Relaxed structures from a DFT study of a recoiling C atom in SiC (F-43m); bonded to 4 Si, 184-atom cell at 0 K, 55° from pointing at a bonded neighbour, on a line that passes 0.5 Å from the C atom 4.3 Å ahead

They can include metastable forms, forms that only their symmetry keeps from distorting, and reference structures, such as a clean host or a free molecule. Many lattices were held, and may come from another functional. Learned potentials proposed many of the starting structures, and made any amorphous part.

A supercell after a recoil (92 C and 92 Si atoms), relaxed in r2SCAN:
184
Lattice="-10.8899 4.3559 6.5339 2.178 2.178 13.0678 0 13.0678 4.3559" pbc="T T T"
Si -0.072 0.1 0.106
Si -0.062 2.081 2.091
C -1.074 1.079 3.294
C -3.204 3.272 3.269
C -1.028 5.441 3.271
Si 0.06 4.323 4.325
Si -4.299 4.355 4.343
Si -2.132 2.183 4.372
Si -2.118 6.531 4.367
Si 0.05 8.703 4.361
C -5.37 3.156 5.31
C -1.025 3.269 5.44
C -7.574 5.42 5.358
C -5.38 7.628 5.446
C -3.223 5.451 5.474
C -1.027 7.62 5.454
C -3.206 9.798 5.455
C -1.079 11.965 5.471
Si -6.671 4.083 6.241
Si 0.066 2.186 6.53
Si 0.069 6.531 6.537
Si -4.214 6.66 6.543
Si -6.452 8.726 6.545
Si -2.074 8.751 6.545
Si -4.294 10.888 6.545
Si 0.077 10.931 6.528
Si -2.098 4.363 6.552
Si -2.151 13.058 6.56
Si -8.504 6.399 6.664
C -5.539 4.59 7.427
C -3.152 3.268 7.63
C 1.146 3.276 7.622
C -1.011 5.456 7.638
C -7.505 7.649 7.65
C -5.37 9.809 7.641
C -0.992 9.841 7.634
C -7.567 11.974 7.626
C -3.219 11.971 7.644
C -5.385 14.115 7.589
C -3.135 7.69 7.657
C -5.096 5.785 7.927
Si -8.51 4.502 8.572
Si -6.491 15.177 8.639
Si 0.069 4.36 8.73
Si -2.088 6.541 8.748
Si -8.654 8.702 8.708
Si 0.08 8.731 8.717
Si -4.259 8.756 8.744
Si -10.829 10.889 8.717
Si -6.475 10.892 8.722
Si -2.097 10.91 8.725
Si -8.663 13.062 8.711
Si -4.301 13.066 8.725
Si 0.076 13.094 8.693
Si -4.227 4.342 8.775
Si -6.417 6.693 8.825
C -9.747 7.546 9.725
C -1.018 3.27 9.817
C 1.162 5.45 9.827
C -7.477 5.488 9.807
C -1.002 7.646 9.819
C -7.567 9.798 9.811
C -3.178 9.834 9.826
C -9.746 11.977 9.805
C -5.391 11.985 9.816
C -1.001 11.997 9.798
C -7.584 14.152 9.793
C -3.21 14.159 9.813
C -3.125 5.444 9.878
C -5.326 7.714 9.891
Si -6.434 4.373 10.909
Si -2.079 4.361 10.934
Si -8.638 6.532 10.873
Si -4.25 6.547 10.922
Si 0.073 6.545 10.909
Si -2.096 8.73 10.908
Si -6.462 8.757 10.935
Si -8.654 10.893 10.893
Si -4.286 10.912 10.909
Si 0.078 10.905 10.888
Si -6.479 13.081 10.899
Si -2.103 13.079 10.891
Si -8.714 15.215 10.887
Si -4.294 15.265 10.902
C -7.613 16.249 11.949
C 1.104 3.287 11.972
C -9.729 5.458 11.97
C -5.359 5.465 11.998
C -1.016 5.466 12.01
C -7.561 7.635 11.979
C -3.185 7.649 12.007
C 1.172 7.629 11.989
C -9.741 9.786 11.963
C -5.376 9.837 12.011
C -1.006 9.817 11.988
C -7.566 11.989 11.986
C -3.192 11.995 11.989
C 1.161 11.989 11.982
C -9.767 14.143 11.986
C -5.374 14.17 11.985
C -1.01 14.159 11.982
Si -4.285 4.361 13.08
Si 0.039 4.375 13.074
Si -6.469 6.545 13.071
Si -2.11 6.551 13.087
Si -8.651 8.717 13.07
Si -4.289 8.73 13.083
Si 0.076 8.719 13.076
Si -6.473 10.914 13.087
Si -2.107 10.9 13.075
Si -8.65 13.079 13.076
Si -4.285 13.084 13.077
Si 0.068 13.07 13.072
Si -2.092 15.249 13.075
Si -6.441 15.267 13.071
C -9.702 16.451 14.064
C -7.566 5.454 14.154
C -3.203 5.453 14.172
C 1.116 5.467 14.152
C -5.386 7.635 14.164
C -1.022 7.641 14.168
C -7.564 9.812 14.163
C -3.202 9.816 14.169
C 1.159 9.808 14.167
C -9.73 11.981 14.164
C -5.381 11.998 14.17
C -1.02 11.985 14.166
C -7.552 14.172 14.159
C -3.196 14.168 14.167
C 1.148 14.165 14.163
C -5.361 16.339 14.21
Si -8.664 6.54 15.238
Si -2.111 8.725 15.249
Si 0.052 15.245 15.249
Si -8.631 15.303 15.206
Si -2.119 4.355 15.251
Si -4.301 6.539 15.251
Si 0.052 6.545 15.254
Si -6.479 8.72 15.251
Si -8.648 10.893 15.265
Si -4.297 10.899 15.254
Si 0.067 10.896 15.252
Si -6.471 13.073 15.266
Si -2.115 13.072 15.25
Si -4.281 15.248 15.275
C -5.407 5.44 16.328
C -7.59 7.631 16.321
C -3.197 7.628 16.33
C -5.381 9.799 16.347
C -1.02 9.805 16.343
C -3.203 11.979 16.34
C 1.148 11.985 16.347
C -9.717 14.192 16.316
C -1.03 14.156 16.342
C -7.553 16.36 16.331
C -7.554 11.963 16.37
C -5.379 14.155 16.352
C -3.19 16.335 16.36
Si -6.528 6.541 17.394
Si -4.28 8.707 17.413
Si -2.111 10.896 17.423
Si -8.64 13.083 17.428
Si -4.296 13.058 17.43
Si 0.047 13.064 17.429
Si -2.116 15.241 17.436
Si -6.473 15.254 17.423
Si -8.647 17.435 17.419
Si -8.649 8.704 17.455
Si -6.464 10.85 17.475
C -5.38 11.972 18.53
C -3.205 14.14 18.513
C -7.557 14.17 18.524
C -5.386 16.336 18.515
C -1.03 16.336 18.524
C -7.534 9.71 18.614
Si -8.639 10.872 19.621
Si -6.475 13.065 19.608
Si -4.3 15.223 19.585
Si -8.649 15.26 19.613
Si -6.486 17.425 19.595
C -7.561 11.976 20.699
C -7.569 16.357 20.713
Si -8.668 17.456 21.81
C -7.598 18.585 22.936
